Relaxed structures from a DFT study of a free-standing (111) film of 5 cation layers cut from polar orthorhombic (Pca21) Hf0.5Zr0.5O2; polar axis c, Hf and Zr in alternate planes, at -1.5% biaxial strain, bare

They can include metastable forms, forms that only their symmetry keeps from distorting, and reference structures, such as a clean host or a free molecule. Many lattices were held, and may come from another functional. Learned potentials proposed many of the starting structures, and made any amorphous part.

A bulk crystal (2 Hf, 8 O and 2 Zr atoms), relaxed in r2SCAN+rVV10 with the lattice of the film's plane held:
12
Lattice="7.0347 0 0 3.4883 6.2599 0 3.4994 1.9871 2.9862" pbc="T T T"
O 4.608 2.657 0.465
O 1.617 2.024 0.573
O 7.184 5.198 0.883
Zr 3.479 1.075 1.324
Zr 5.334 4.275 1.444
Hf 8.722 3.922 1.514
O 10.383 5.054 1.649
Hf 10.593 7.133 1.623
O 6.892 2.896 2.142
O 5.406 6.315 2.32
O 8.633 7.089 2.445
O 9.885 2.63 2.717

A film (10 Hf, 40 O and 10 Zr atoms), relaxed in r2SCAN+rVV10:
60
Lattice="7.0347 0 0 3.4883 6.2599 0 0 0 28.2" pbc="T T F"
O 1.05 0.031 7.02
O 8.535 5.694 7.156
O 3.513 2.525 7.28
O 6.795 2.567 7.667
Zr 3.421 4.86 7.907
Zr 1.757 1.623 8.033
Hf 5.089 1.37 8.08
Hf 7.123 4.564 8.301
O 3.317 0.312 8.759
O 8.877 3.688 8.868
O 5.109 4.39 8.892
O 6.412 0.142 9.218
O 4.642 2.039 9.964
O 1.533 1.472 10.091
O 7.118 4.568 10.383
Zr 3.437 0.502 10.938
Zr 5.266 3.678 11.044
O 3.314 4.468 11.05
Hf 8.685 3.338 11.123
Hf 7.055 0.295 11.215
O 6.837 2.307 11.724
O 5.347 5.726 11.8
O 5.112 0.16 11.917
O 2.892 2.07 12.202
O 8.12 4.037 12.985
O 5.049 3.473 13.106
O 7.126 0.286 13.393
Zr 6.933 2.486 13.942
O 3.325 0.183 14.045
Hf 5.141 5.332 14.134
Zr 8.785 5.662 14.066
Hf 3.532 2.271 14.212
O 3.295 4.275 14.727
O 5.35 1.45 14.798
O 1.586 2.122 14.904
O 6.384 4.056 15.226
O 4.575 5.992 15.997
O 8.567 5.451 16.128
O 3.595 2.285 16.393
Zr 3.393 4.447 16.93
Zr 1.761 1.37 17.04
O 6.82 2.168 17.032
Hf 5.138 1.065 17.172
Hf 7.029 4.277 17.246
O 3.293 0.02 17.722
O 8.847 3.424 17.825
O 5.079 4.08 17.942
O 9.899 6.026 18.217
O 4.642 1.711 19.033
O 1.479 1.179 19.071
O 7.084 4.288 19.419
Zr 5.247 3.454 20.012
O 3.253 4.134 20.023
Zr 3.399 0.249 20.122
Hf 8.62 2.935 20.066
Hf 6.91 0.005 20.186
O 6.78 2.13 20.788
O 5.181 5.448 20.816
O 8.599 6.005 20.978
O 2.832 1.817 21.18

A film (10 Hf, 40 O and 10 Zr atoms), relaxed in r2SCAN+rVV10:
60
Lattice="7.0347 0 0 3.4883 6.2599 0 0 0 28.2" pbc="T T F"
O 8.636 5.19 6.98
O 4.684 6.178 7.136
O 3.491 2.568 7.276
O 6.971 2.522 7.629
Zr 3.338 4.882 7.89
Zr 1.817 1.576 8.035
Hf 5.108 1.856 8.311
Hf 7.232 4.532 8.288
O 3.524 0.334 8.711
O 5.202 4.003 8.758
O 8.926 3.653 9.024
O 6.322 0.221 9.19
O 1.572 1.378 10.096
O 4.522 2.107 10.186
O 7.112 4.6 10.41
Zr 3.453 0.459 10.946
Hf 8.719 3.303 11.148
Zr 5.315 3.735 11.144
O 3.343 4.495 11.059
Hf 7.044 0.293 11.223
O 6.855 2.314 11.711
O 5.353 5.737 11.864
O 5.119 0.176 11.965
O 2.838 2.048 12.271
O 8.107 4.051 13.005
O 5.062 3.463 13.151
O 7.134 0.296 13.416
Zr 6.951 2.482 13.972
O 3.331 0.178 14.113
Zr 8.793 5.663 14.096
Hf 3.532 2.261 14.247
Hf 5.145 5.338 14.184
O 5.362 1.449 14.832
O 3.3 4.274 14.751
O 1.587 2.132 14.956
O 6.384 4.047 15.265
O 4.568 5.996 16.033
O 8.575 5.444 16.162
O 3.601 2.284 16.429
Zr 3.395 4.442 16.965
Zr 1.767 1.37 17.082
O 6.823 2.165 17.081
Hf 5.143 1.06 17.205
Hf 7.034 4.272 17.282
O 3.296 0.016 17.752
O 8.853 3.42 17.864
O 5.082 4.083 17.979
O 9.9 6.02 18.256
O 1.485 1.175 19.11
O 4.64 1.708 19.066
O 7.09 4.286 19.456
Zr 5.252 3.45 20.046
Hf 8.624 2.931 20.105
O 3.257 4.129 20.063
Hf 6.914 -0.001 20.223
Zr 3.404 0.245 20.161
O 6.782 2.126 20.822
O 5.186 5.443 20.852
O 8.604 6.004 21.017
O 2.834 1.811 21.22
